Relaxed structures: R-3m Th3N4(0001) on I-42d CdSiAs2(110)

7 cells of Th3N4(0001) on 2 of CdSiAs2(110), with [10-10] along [1-11]; the film is strained by +2.5% and −2.2% in the plane and −0.1% along its normal. The learned potential PET-MAD placed the film on the substrate, for up to three pairs of terminations. DFT then relaxed up to 6 Å on each side of the interface, with the rest of the substrate held and the rest of the film rigid, and the same atoms of each slab alone.

The interface (44 As, 22 Cd, 56 N, 22 Si and 42 Th atoms), relaxed in r2SCAN+rVV10:
186
Lattice="6.8707 0 0 3.262 13.259 0 0 0 53.76" pbc="T T F"
As 2.677 6.015 6.966
As 7.743 12.645 6.966
As 6.681 2.437 7.461
As 4.877 9.067 7.461
Si 6.366 0.138 7.917
Cd 2.218 3.59 7.861
Si 4.561 6.768 7.917
Cd 7.284 10.22 7.861
As 6.077 5.722 9.347
As 4.272 12.351 9.347
Cd 1.731 6.607 9.435
Cd 6.798 13.237 9.435
Si 5.933 3.349 9.505
Si 4.129 9.979 9.505
As 3.702 2.596 9.765
As 8.768 9.225 9.765
As 7.119 2.643 11.454
As 5.315 9.272 11.454
Cd 0.019 0.017 11.641
Cd 5.085 6.646 11.641
Si 2.505 3.314 11.651
Si 7.571 9.943 11.651
As 2.62 5.673 11.782
As 7.686 12.302 11.782
As 3.515 2.352 13.546
As 8.581 8.982 13.546
Si 3.435 0 13.715
Cd 5.968 3.315 13.715
Si 1.631 6.63 13.715
Cd 4.164 9.944 13.715
As 6.253 5.935 13.884
As 4.449 12.564 13.884
As 2.818 5.935 15.632
As 7.884 12.564 15.632
Si 0 0 15.801
Cd 2.533 3.315 15.801
Si 5.066 6.63 15.801
Cd 7.599 9.944 15.801
As 6.95 2.352 15.97
As 5.146 8.982 15.97
As 6.048 5.667 17.718
As 4.244 12.296 17.718
Cd 3.435 0 17.887
Si 5.968 3.315 17.887
Cd 1.631 6.63 17.887
Si 4.164 9.944 17.887
As 3.72 2.62 18.056
As 8.786 9.25 18.056
As 7.155 2.62 19.804
As 5.351 9.25 19.804
Cd 0 0 19.973
Si 2.533 3.315 19.973
Cd 5.066 6.63 19.973
Si 7.599 9.944 19.973
As 2.613 5.667 20.142
As 7.679 12.296 20.142
As 3.515 2.352 21.89
As 8.581 8.982 21.89
Si 3.435 0 22.059
Cd 5.968 3.315 22.059
Si 1.631 6.63 22.059
Cd 4.164 9.944 22.059
As 6.253 5.935 22.227
As 4.449 12.564 22.227
As 2.837 5.902 23.98
As 7.878 12.539 23.973
Si 6.861 0.001 24.137
Si 5.066 6.656 24.107
Cd 2.601 3.266 24.212
Cd 7.547 9.904 24.174
As 6.998 2.345 24.279
As 5.063 9.008 24.314
As 6.198 5.639 25.909
As 4.174 12.318 26.099
Si 6.061 3.309 26.213
Si 3.97 9.959 26.198
Cd 1.752 6.639 26.279
Cd 6.706 13.146 26.269
As 3.834 2.531 26.441
As 8.617 9.247 26.515
Cd 4.8 6.723 27.74
Cd 6.38 0.173 28.05
As 5.112 9.284 28.089
As 7.149 2.743 28.21
Si 2.776 3.355 28.384
Si 7.337 9.868 28.468
As 2.611 5.664 28.601
As 7.292 12.275 28.704
N 3.353 2.916 29.944
N 7.492 9.121 30.024
N 7.168 1.305 30.739
N 3.728 10.956 30.704
N 6.993 5.363 31.012
Th 4.93 1.498 31.051
Th 4.785 5.173 31.078
Th 8.401 7.181 31.114
Th 4.991 9.168 31.128
Th 1.3 3.327 31.194
Th 4.886 12.848 31.248
N 3.832 7.221 31.256
Th 8.459 10.995 31.323
N 7.161 12.918 31.87
N 5.602 3.269 32.608
N 2.304 1.763 32.896
N 2.563 5.146 32.886
N 2.254 9.127 32.859
N 5.836 10.65 32.911
N 9.65 12.702 33.048
N 6.03 7.166 33.12
Th 3.726 7.111 34.024
Th 7.102 5.311 34.092
Th 7.165 1.384 34.163
Th 3.601 3.336 34.184
Th 7.063 9.003 34.243
Th 3.656 10.883 34.214
Th 7.067 12.788 34.163
N 4.857 1.43 35.349
N 1.397 3.324 35.349
N 4.807 5.218 35.349
N 8.218 7.112 35.349
N 4.758 9.006 35.349
N 8.168 10.9 35.349
N 4.708 12.794 35.349
Th 2.498 1.413 37.198
Th 5.909 3.307 37.198
Th 2.449 5.201 37.198
Th 5.859 7.095 37.198
Th 2.399 8.989 37.198
Th 5.81 10.883 37.198
Th 9.22 12.777 37.198
N 7.14 1.428 37.766
N 3.679 3.322 37.766
N 7.09 5.216 37.766
N 3.63 7.11 37.766
N 7.041 9.004 37.766
N 3.58 10.898 37.766
N 6.991 12.792 37.766
N 2.544 1.423 39.649
N 5.954 3.318 39.649
N 2.494 5.212 39.649
N 5.905 7.106 39.649
N 2.445 9 39.649
N 5.855 10.894 39.649
N 9.266 12.788 39.649
Th 7.183 1.439 40.219
Th 3.723 3.333 40.219
Th 7.133 5.227 40.219
Th 3.673 7.121 40.219
Th 7.084 9.015 40.219
Th 3.624 10.909 40.219
Th 7.034 12.803 40.219
N 4.821 1.421 42.065
N 1.361 3.315 42.065
N 4.772 5.209 42.065
N 8.182 7.104 42.065
N 4.722 8.998 42.065
N 8.133 10.892 42.065
N 4.673 12.786 42.065
Th 2.448 1.42 43.256
Th 5.859 3.314 43.256
Th 2.399 5.208 43.256
Th 5.809 7.102 43.256
Th 2.349 8.996 43.256
Th 5.76 10.89 43.256
Th 9.171 12.785 43.256
N 7.097 1.418 44.445
N 3.636 3.312 44.445
N 7.047 5.207 44.445
N 3.587 7.101 44.445
N 6.997 8.995 44.445
N 3.537 10.889 44.445
N 6.948 12.783 44.445
Th 4.531 1.332 46.283
Th 1.071 3.226 46.283
Th 4.481 5.12 46.283
Th 7.892 7.015 46.283
Th 4.432 8.909 46.283
Th 7.842 10.803 46.283
Th 4.382 12.697 46.283
N 2.313 1.353 46.844
N 5.723 3.247 46.844
N 2.263 5.141 46.844
N 5.674 7.035 46.844
N 2.214 8.929 46.844
N 5.624 10.823 46.844
N 9.035 12.717 46.844

The strained slab of R-3m Th3N4(0001) alone (56 N and 42 Th atoms), relaxed in r2SCAN+rVV10:
98
Lattice="6.8707 0 0 3.262 13.259 0 0 0 30.24" pbc="T T F"
N 6.964 1.35 7.04
N 3.504 3.244 7.041
N 6.915 5.138 7.04
N 3.455 7.032 7.041
N 6.865 8.926 7.04
N 3.405 10.821 7.041
N 6.816 12.715 7.041
Th 4.728 1.366 7.569
Th 1.268 3.261 7.569
Th 4.679 5.155 7.569
Th 8.089 7.049 7.569
Th 4.629 8.943 7.569
Th 8.04 10.837 7.569
Th 4.579 12.731 7.569
N 2.262 1.314 9.395
N 5.673 3.208 9.395
N 2.212 5.102 9.395
N 5.623 6.997 9.395
N 9.033 8.89 9.395
N 5.573 10.785 9.395
N 8.984 12.679 9.395
Th 6.863 1.316 10.572
Th 3.402 3.21 10.572
Th 6.813 5.104 10.572
Th 3.353 6.999 10.572
Th 6.764 8.892 10.572
Th 3.304 10.787 10.572
Th 6.714 12.681 10.572
N 4.537 1.31 11.765
N 1.077 3.204 11.765
N 4.488 5.099 11.765
N 7.898 6.993 11.765
N 4.438 8.887 11.765
N 7.849 10.781 11.765
N 4.389 12.675 11.765
Th 2.179 1.293 13.614
Th 5.589 3.187 13.614
Th 2.129 5.082 13.614
Th 5.54 6.976 13.614
Th 8.95 8.87 13.614
Th 5.49 10.764 13.614
Th 8.901 12.658 13.614
N 6.82 1.308 14.182
N 3.36 3.202 14.182
N 6.771 5.097 14.182
N 3.31 6.991 14.182
N 6.721 8.885 14.182
N 3.261 10.779 14.182
N 6.671 12.673 14.182
N 2.224 1.304 16.065
N 5.635 3.198 16.065
N 2.175 5.092 16.065
N 5.585 6.987 16.065
N 8.996 8.881 16.065
N 5.536 10.775 16.065
N 8.946 12.669 16.065
Th 6.863 1.319 16.635
Th 3.403 3.213 16.635
Th 6.814 5.107 16.635
Th 3.354 7.002 16.635
Th 6.764 8.896 16.635
Th 3.304 10.79 16.635
Th 6.715 12.684 16.635
N 4.502 1.302 18.481
N 1.042 3.196 18.481
N 4.452 5.09 18.481
N 7.863 6.984 18.481
N 4.403 8.878 18.481
N 7.813 10.773 18.481
N 4.353 12.667 18.481
Th 2.129 1.301 19.672
Th 5.54 3.195 19.672
Th 2.079 5.089 19.672
Th 5.49 6.983 19.672
Th 8.901 8.877 19.672
Th 5.441 10.771 19.672
Th 8.851 12.665 19.672
N 6.777 1.299 20.861
N 3.317 3.193 20.861
N 6.728 5.087 20.861
N 3.267 6.981 20.861
N 6.678 8.876 20.861
N 3.218 10.77 20.861
N 6.628 12.664 20.861
Th 4.211 1.213 22.699
Th 7.622 3.107 22.699
Th 4.162 5.001 22.699
Th 7.572 6.895 22.699
Th 4.112 8.789 22.699
Th 7.523 10.684 22.699
Th 4.063 12.578 22.699
N 1.993 1.233 23.26
N 5.404 3.127 23.26
N 1.944 5.022 23.26
N 5.354 6.916 23.26
N 8.765 8.81 23.26
N 5.305 10.704 23.26
N 8.715 12.598 23.26
